Relaxed structures from a DFT study of La in place of Hf paired with a vacancy of O at the 180° domain wall on (110) in polar orthorhombic (Pca21) Hf0.5Zr0.5O2

They can include metastable forms and reference structures, such as a clean host or a free molecule. Learned potentials proposed many of the starting structures, and made any amorphous part.

The defect with the wall at one place (Hf35LaO143Zr36, charge +1), relaxed in r2SCAN+rVV10:
215
Lattice="10.1258 0 0 5.0629 7.2776 0 0.0004 -2.2373 32.5797" pbc="T T T"
O 2.253 2.002 0.036
O 7.315 2.002 0.037
Zr 7.702 3.933 0.718
Zr 12.764 3.933 0.718
Zr 2.451 0.144 0.834
Zr 7.514 0.144 0.834
O 4.618 2.901 1.024
O 9.681 2.901 1.024
O 6.342 5.618 1.018
O 11.405 5.617 1.018
O 8.882 5.657 1.115
O 13.944 5.657 1.114
O 3.786 0.587 2.444
O 8.849 0.587 2.443
O 7.03 3.273 2.517
O 12.093 3.272 2.516
O 1.243 0.615 2.621
O 6.306 0.615 2.621
Hf 5.069 6.1 2.737
Hf 10.132 6.1 2.739
Hf 5.097 2.32 2.893
Hf 10.159 2.32 2.894
O 4.471 4.262 3.397
O 9.535 4.262 3.398
O 6.961 5.766 3.742
O 12.025 5.766 3.742
Zr 2.555 0.473 4.307
Zr 7.618 0.473 4.307
Zr 7.63 3.986 4.433
Zr 12.693 3.986 4.432
O 3.832 2.138 4.616
O 8.895 2.139 4.617
O 9.472 6.675 4.644
O 14.534 6.676 4.642
O 6.352 2.261 4.706
O 11.414 2.262 4.705
O 1.873 -0.128 6.125
O 6.933 -0.127 6.125
O 3.832 4.337 6.106
O 8.893 4.34 6.109
O 6.345 4.45 6.209
O 11.408 4.454 6.212
Hf 5.084 2.619 6.35
Hf 10.148 2.621 6.353
Hf 5.088 6.13 6.481
Hf 10.148 6.131 6.486
O 4.421 0.801 6.986
O 9.482 0.803 6.984
O 6.928 2.309 7.404
O 11.998 2.308 7.392
Zr 7.617 4.279 7.925
Zr 12.68 4.279 7.921
Zr 2.558 0.518 8.048
Zr 7.618 0.519 8.047
O 8.896 5.952 8.216
O 13.956 5.955 8.201
O 4.403 3.189 8.279
O 9.465 3.196 8.282
O 6.347 6.071 8.316
O 11.41 6.077 8.327
O 3.829 0.855 9.735
O 8.881 0.862 9.727
O 11.983 3.684 9.738
O 1.279 0.982 9.821
O 6.343 0.985 9.845
O 6.937 3.691 9.759
Hf 5.084 6.427 9.96
Hf 10.15 6.434 9.975
Hf 5.093 2.668 10.095
Hf 10.146 2.651 10.1
O 4.41 4.618 10.582
O 9.497 4.617 10.62
O 6.933 6.119 11.012
O 11.995 6.135 11.039
Zr 2.549 0.801 11.542
Zr 7.623 0.808 11.552
Zr 12.654 4.319 11.649
Zr 7.639 4.334 11.669
O 3.836 2.48 11.827
O 8.901 2.485 11.838
O 4.405 -0.282 11.936
O 9.498 -0.223 11.895
O 11.403 2.581 11.941
O 6.381 2.597 11.954
O 13.925 4.736 13.236
O 1.897 0.205 13.377
O 6.926 0.241 13.428
O 8.885 4.633 13.398
O 6.356 4.775 13.421
O 11.383 4.776 13.435
Hf 5.083 2.984 13.537
Hf 10.157 2.945 13.593
Hf 5.096 -0.826 13.748
Hf 10.155 -0.826 13.697
O 4.463 1.177 14.31
O 9.487 1.161 14.278
O 12 2.623 14.602
O 6.881 2.669 14.832
Zr 12.699 4.574 15.145
Zr 7.61 4.606 15.187
Zr 2.59 0.826 15.287
Zr 7.628 0.794 15.314
O 4.473 3.805 15.301
O 8.895 -0.952 15.408
O 3.856 -1.018 15.463
O 1.294 -0.897 15.517
O 6.38 -1.009 15.612
O 9.452 3.515 15.646
O 11.443 1.168 16.974
O 12.408 3.63 16.972
Hf 10.197 -0.551 17.142
O 3.796 1.06 17.101
O 6.456 1.052 17.054
O 6.96 4.496 17.177
Hf 5.119 -0.597 17.262
O 8.943 1.062 17.262
Hf 10.338 2.896 17.342
La 5.039 3.023 17.265
O 10.59 4.841 17.994
O 14.068 5.412 18.038
O 3.403 -0.924 18.43
Zr 2.587 0.999 18.847
Zr 7.554 1.231 18.892
O 8.903 2.999 18.981
Zr 12.552 4.455 18.981
O 0.857 -0.3 19.078
Zr 7.659 4.661 19.112
O 6.008 -0.171 19.18
O 11.363 2.614 19.242
O 3.739 2.803 19.268
O 6.386 2.819 19.297
O 8.424 0.431 20.503
O 3.297 0.426 20.667
O 11.384 4.838 20.66
O 6.33 4.899 20.662
O 8.908 4.977 20.844
O 13.931 4.98 20.795
Hf 10.141 3.12 20.914
Hf 5.054 3.161 20.932
Hf 5.111 -0.621 21.013
Hf 10.169 -0.631 20.997
O 5.796 1.317 21.465
O 10.844 1.29 21.486
O 8.284 2.801 21.853
O 3.248 2.819 21.977
Zr 7.619 4.799 22.532
Zr 12.683 4.788 22.496
Zr 2.573 1.024 22.613
Zr 7.625 1.034 22.598
O 1.291 -0.811 22.742
O 6.36 -0.797 22.709
O 8.901 -0.646 22.812
O 5.792 3.692 22.817
O 10.838 3.668 22.8
O 3.849 -0.671 22.864
O 6.373 1.368 24.244
O 11.427 1.368 24.264
O 8.351 4.19 24.283
O 13.424 4.229 24.287
O 3.851 1.499 24.386
O 8.909 1.507 24.353
Hf 5.109 -0.34 24.526
Hf 10.164 -0.34 24.513
Hf 5.112 3.169 24.668
Hf 10.188 3.158 24.666
O 5.808 5.13 25.113
O 10.872 5.124 25.097
O 8.326 -0.64 25.535
O 3.271 -0.653 25.551
Zr 2.584 1.31 26.111
Zr 7.652 1.314 26.103
Zr 7.654 4.831 26.233
Zr 12.719 4.836 26.226
O 5.797 0.247 26.437
O 10.85 0.244 26.433
O 6.38 2.996 26.359
O 11.447 3.001 26.364
O 3.861 3.113 26.473
O 8.928 3.106 26.47
O 3.286 0.722 27.925
O 8.347 0.724 27.921
O 6.378 5.183 27.871
O 11.44 5.186 27.869
O 8.929 5.313 27.957
O 13.991 5.317 27.953
Hf 5.111 3.469 28.148
Hf 10.177 3.47 28.148
Hf 5.131 -0.302 28.28
Hf 10.193 -0.301 28.278
O 5.774 1.669 28.782
O 10.839 1.668 28.78
O 8.284 3.172 29.126
O 13.347 3.173 29.127
Zr 7.658 5.126 29.692
Zr 12.721 5.127 29.691
Zr 2.626 1.353 29.846
Zr 7.688 1.354 29.844
O 1.372 -0.442 29.947
O 6.434 -0.442 29.947
O 5.698 4.135 30.049
O 10.763 4.134 30.049
O 3.922 -0.418 30.142
O 8.984 -0.417 30.14
O 3.893 1.795 31.459
O 8.956 1.795 31.458
O 8.139 4.491 31.539
O 13.202 4.493 31.538
O 6.403 1.844 31.558
O 11.465 1.844 31.558
Hf 5.253 0.038 31.741
Hf 10.316 0.038 31.741
Hf 5.053 3.517 31.872
Hf 10.116 3.517 31.873
O 0.354 -1.832 32.488
O 5.417 -1.833 32.488

The defect with the wall at one place (Hf35LaO143Zr36, charge +1), relaxed in r2SCAN+rVV10:
215
Lattice="10.1258 0 0 5.0629 7.2776 0 0.0004 -2.2373 32.5797" pbc="T T T"
O 2.26 2.007 0.035
O 7.322 2.007 0.035
Zr 7.709 3.935 0.719
Zr 12.772 3.935 0.719
Zr 2.459 0.148 0.833
Zr 7.522 0.148 0.833
O 4.624 2.9 1.024
O 9.687 2.9 1.024
O 6.35 5.621 1.017
O 11.413 5.621 1.017
O 8.889 5.659 1.112
O 13.952 5.659 1.112
O 3.794 0.581 2.447
O 8.857 0.581 2.447
O 7.035 3.267 2.517
O 12.098 3.267 2.517
O 1.251 0.607 2.624
O 6.314 0.607 2.625
Hf 5.077 6.092 2.739
Hf 10.14 6.092 2.739
Hf 5.104 2.312 2.893
Hf 10.166 2.313 2.893
O 4.476 4.253 3.397
O 9.539 4.253 3.398
O 6.966 5.754 3.746
O 12.029 5.754 3.746
Zr 2.562 0.46 4.31
Zr 7.626 0.459 4.311
Zr 7.639 3.973 4.435
Zr 12.701 3.973 4.434
O 3.842 2.124 4.617
O 8.905 2.125 4.618
O 9.477 6.659 4.647
O 14.54 6.658 4.646
O 6.36 2.247 4.706
O 11.423 2.248 4.706
O 1.878 -0.147 6.128
O 6.94 -0.147 6.128
O 3.841 4.315 6.113
O 8.903 4.316 6.114
O 6.355 4.428 6.215
O 11.417 4.429 6.216
Hf 5.093 2.596 6.354
Hf 10.156 2.596 6.356
Hf 5.096 6.106 6.485
Hf 10.158 6.107 6.485
O 4.426 0.777 6.988
O 9.489 0.777 6.987
O 6.936 2.281 7.406
O 12.003 2.282 7.402
Zr 7.626 4.249 7.93
Zr 12.689 4.25 7.928
Zr 2.566 0.49 8.05
Zr 7.629 0.49 8.053
O 8.905 5.924 8.215
O 13.967 5.924 8.21
O 4.412 3.162 8.288
O 9.471 3.16 8.287
O 6.357 6.041 8.322
O 11.421 6.045 8.326
O 3.837 0.826 9.738
O 8.897 0.818 9.736
O 1.291 0.943 9.832
O 6.353 0.944 9.847
O 6.939 3.649 9.759
O 11.994 3.654 9.751
Hf 5.096 6.387 9.974
Hf 10.156 6.393 9.971
Hf 5.1 2.624 10.103
Hf 10.158 2.616 10.104
O 4.422 4.577 10.606
O 9.491 4.574 10.612
O 6.945 6.074 11.02
O 11.999 6.086 11.038
Zr 2.556 0.757 11.547
Zr 7.637 0.762 11.558
Zr 7.636 4.284 11.668
Zr 12.673 4.284 11.661
O 8.912 2.434 11.838
O 3.841 2.451 11.843
O 4.41 -0.319 11.917
O 9.52 -0.284 11.916
O 11.424 2.541 11.95
O 6.379 2.552 11.964
O 13.925 4.725 13.303
O 1.884 0.148 13.378
O 6.967 0.168 13.411
O 8.89 4.579 13.359
O 11.387 4.716 13.44
O 6.345 4.722 13.47
Hf 10.161 2.883 13.596
Hf 5.069 2.952 13.555
Hf 5.114 -0.87 13.722
Hf 10.155 -0.871 13.745
O 4.451 1.108 14.255
O 9.479 1.069 14.28
O 11.988 2.575 14.658
O 6.837 2.589 14.816
Zr 12.632 4.537 15.175
Zr 7.669 4.558 15.18
Zr 2.623 0.784 15.269
Zr 7.631 0.764 15.332
O 4.303 3.593 15.364
O 8.954 6.192 15.434
O 8.941 -1.065 15.636
O 6.372 -0.966 15.57
O 1.343 -0.925 15.576
O 9.54 3.504 15.552
O 3.786 0.907 17.018
O 8.937 1.225 17.017
O 6.464 1.042 17.14
O 11.446 1.294 17.081
O 12.094 3.934 17.096
O 7.171 4.082 17.095
Hf 10.275 -0.341 17.186
La 5.157 2.863 17.244
Hf 5.151 -0.661 17.27
Hf 10.147 2.962 17.405
O 9.621 4.865 18.049
O 1.85 -0.892 18.337
O 7.008 -0.995 18.355
Zr 2.621 1.022 18.882
Zr 7.647 0.986 18.888
O 9.524 -0.187 19.106
O 8.863 2.726 19.117
O 3.751 2.896 19.146
Zr 7.633 4.539 19.055
Zr 12.474 4.477 19.15
O 4.532 0.069 19.222
O 11.319 2.714 19.324
O 6.376 2.754 19.384
O 6.293 4.956 20.624
O 2.082 0.392 20.709
O 7.127 0.353 20.724
O 11.304 4.93 20.712
O 13.888 5.014 20.724
O 8.845 5.018 20.771
Hf 4.96 3.202 20.907
Hf 10.2 -0.633 21.041
Hf 9.968 3.178 20.959
Hf 5.133 -0.578 21.071
O 9.804 1.278 21.579
O 4.79 1.339 21.669
O 7.968 2.918 21.834
O 13.009 2.924 21.804
Zr 7.546 4.846 22.522
Zr 12.622 4.83 22.531
Zr 7.743 1.038 22.614
Zr 2.686 1.066 22.615
O 8.92 -0.76 22.781
O 1.301 -0.696 22.847
O 3.85 -0.732 22.791
O 5.585 3.819 22.785
O 10.653 3.757 22.808
O 6.371 -0.712 22.877
O 6.418 1.484 24.216
O 11.482 1.475 24.219
O 8.256 4.182 24.287
O 13.317 4.169 24.292
O 3.898 1.515 24.391
O 8.962 1.507 24.376
Hf 5.131 -0.285 24.529
Hf 10.199 -0.288 24.521
Hf 5.121 3.211 24.67
Hf 10.179 3.205 24.689
O 5.757 5.156 25.146
O 10.813 5.153 25.153
O 3.245 -0.618 25.51
O 8.309 -0.621 25.503
Zr 2.598 1.357 26.1
Zr 7.659 1.354 26.096
Zr 7.652 4.868 26.223
Zr 12.714 4.869 26.227
O 5.804 0.29 26.42
O 10.862 0.29 26.418
O 6.385 3.028 26.384
O 11.449 3.027 26.393
O 3.869 3.142 26.467
O 8.927 3.135 26.471
O 3.29 0.746 27.913
O 8.35 0.744 27.911
O 6.382 5.221 27.872
O 11.445 5.221 27.876
O 8.934 5.34 27.948
O 13.996 5.341 27.948
Hf 5.121 3.497 28.143
Hf 10.183 3.497 28.148
Hf 5.138 -0.275 28.275
Hf 10.201 -0.275 28.273
O 5.776 1.689 28.782
O 10.837 1.689 28.784
O 8.29 3.194 29.124
O 13.352 3.194 29.122
Zr 7.665 5.147 29.688
Zr 12.73 5.147 29.689
Zr 2.631 1.375 29.84
Zr 7.694 1.374 29.839
O 1.379 -0.421 29.944
O 6.442 -0.421 29.946
O 5.709 4.152 30.048
O 10.772 4.151 30.049
O 3.93 -0.4 30.132
O 8.993 -0.4 30.131
O 3.899 1.804 31.458
O 8.962 1.804 31.458
O 8.149 4.505 31.536
O 13.213 4.505 31.536
O 6.41 1.852 31.558
O 11.473 1.853 31.558
Hf 5.261 0.046 31.739
Hf 10.324 0.047 31.738
Hf 5.06 3.526 31.869
Hf 10.123 3.526 31.87
O 0.364 -1.825 32.487
O 5.426 -1.825 32.488
